Relaxed crystal structures

ScAlO3 (R3c), relaxed in PBEsol:
{"group": "R3c", "cell": {"a": 5.064, "c": 13.152}, "sites": [["Sc", "6a", 0, 0, 0.285], ["Al", "6a", 0, 0, 0.0016], ["O", "18b", 0.6203, 0.0149, 0.2389]]}

LaScO3 (Imma), relaxed in r2SCAN:
{"group": "Imma", "cell": {"a": 5.711, "b": 8.123, "c": 5.738}, "sites": [["La", "4e", 0, 0.25, 0.5162], ["Sc", "4a", 0, 0, 0], ["O", "4e", 0, 0.25, 0.1066], ["O", "8g", 0.25, 0.9396, 0.25]]}
